Relaxed crystal structures

Sn(BH4)2 (C2), relaxed in r2SCAN+rVV10:
{"group": "C2", "cell": {"a": 6.782, "b": 6.029, "c": 5.558, "beta": 113.4}, "sites": [["Sn", "2a", 0, 0, 0], ["B", "4c", 0.2092, 0.3259, 0.3006], ["H", "4c", 0.0169, 0.2806, 0.2509], ["H", "4c", 0.1981, 0.8276, 0.464], ["H", "4c", 0.2017, 0.6788, 0.7774], ["H", "4c", 0.2097, 0.4999, 0.1893]]}

SnSiS4 (I-4), relaxed in r2SCAN+rVV10:
{"group": "I-4", "cell": {"a": 5.618, "c": 9.304}, "sites": [["Sn", "2a", 0, 0, 0], ["Si", "2c", 0, 0.5, 0.25], ["S", "8g", 0.2405, 0.2819, 0.1323]]}

SnSi3S8 (P-4), relaxed in r2SCAN+rVV10:
{"group": "P-4", "cell": {"a": 5.511, "c": 9.122}, "sites": [["Sn", "1a", 0, 0, 0], ["Si", "1d", 0.5, 0.5, 0.5], ["Si", "2g", 0, 0.5, 0.2642], ["S", "4h", 0.2414, 0.2765, 0.1431], ["S", "4h", 0.7253, 0.7535, 0.6154]]}

SnSi3S8 (P-4), relaxed in r2SCAN:
{"group": "P-4", "cell": {"a": 5.618, "c": 9.087}, "sites": [["Sn", "1a", 0, 0, 0], ["Si", "1d", 0.5, 0.5, 0.5], ["Si", "2g", 0, 0.5, 0.2647], ["S", "4h", 0.2329, 0.2757, 0.1436], ["S", "4h", 0.7172, 0.7533, 0.6152]]}

SnGeSi2S8 (P-4), relaxed in r2SCAN+rVV10:
{"group": "P-4", "cell": {"a": 5.553, "c": 9.145}, "sites": [["Sn", "1a", 0, 0, 0], ["Ge", "1d", 0.5, 0.5, 0.5], ["Si", "2g", 0, 0.5, 0.2599], ["S", "4h", 0.2408, 0.2777, 0.1402], ["S", "4h", 0.7311, 0.7627, 0.6214]]}

SnSi3S8 (C2), relaxed in r2SCAN+rVV10:
{"group": "C2", "cell": {"a": 7.885, "b": 8.911, "c": 7.915, "beta": 89.88}, "sites": [["Sn", "2a", 0, 0, 0], ["Si", "2b", 0, 0.5146, 0.5], ["Si", "4c", 0.7612, 0.2571, 0.2614], ["S", "4c", 0.9881, 0.1306, 0.2664], ["S", "4c", 0.2641, 0.8647, 0.0222], ["S", "4c", 0.9772, 0.64, 0.7302], ["S", "4c", 0.2327, 0.3918, 0.5148]]}

SnSi3S8 (I-4), relaxed in r2SCAN+rVV10:
{"group": "I-4", "cell": {"a": 5.278, "c": 20.966}, "sites": [["Sn", "2a", 0, 0, 0], ["Si", "2c", 0, 0.5, 0.25], ["Si", "4f", 0, 0.5, 0.1192], ["S", "8g", 0.2579, 0.2799, 0.064], ["S", "8g", 0.2236, 0.7143, 0.1846]]}

Sn2SbS2I3 (Cmc21), relaxed in r2SCAN+rVV10:
{"group": "Cmc2_1", "cell": {"a": 4.269, "b": 14.417, "c": 16.778}, "sites": [["Sn", "4a", 0, 0.395, 0.992], ["Sn", "4a", 0, 0.342, 0.528], ["Sb", "4a", 0, 0.2806, 0.2871], ["S", "4a", 0, 0.2512, 0.0824], ["S", "4a", 0, 0.2086, 0.4182], ["I", "4a", 0, 0.9624, 0.1144], ["I", "4a", 0, 0.9181, 0.3554], ["I", "4a", 0, 0.64, 0.2439]]}

SnSi2S6 (Fdd2), relaxed in r2SCAN+rVV10:
{"group": "Fdd2", "cell": {"a": 11.31, "b": 23.026, "c": 6.943}, "sites": [["Sn", "8a", 0, 0, 0], ["Si", "16b", 0.1094, 0.1393, 0.0077], ["S", "16b", 0.0404, 0.0806, 0.2151], ["S", "16b", 0.1812, -0.0235, -0.1669], ["S", "16b", 0.0474, 0.1209, -0.2787]]}

SnSi3S8 (P1), relaxed in r2SCAN+rVV10:
{"group": "P1", "cell": {"a": 5.547, "b": 5.958, "c": 9.871, "alpha": 79.89, "beta": 73.93, "gamma": 62.31}, "sites": [["Sn", "1a", 0, 0, 0], ["Si", "1a", 0.5261, 0.4869, 0.4978], ["Si", "1a", 0.614, 0.6225, 0.1348], ["Si", "1a", 0.1589, 0.1144, 0.6154], ["S", "1a", 0.2146, 0.9278, 0.1948], ["S", "1a", 0.9026, 0.6709, 0.9532], ["S", "1a", 0.5412, 0.3391, 0.0742], ["S", "1a", 0.3241, 0.0611, 0.794], ["S", "1a", 0.7374, 0.4059, 0.6652], ["S", "1a", 0.4478, 0.1958, 0.4449], ["S", "1a", 0.1237, 0.7973, 0.5636], ["S", "1a", 0.801, 0.5481, 0.3114]]}
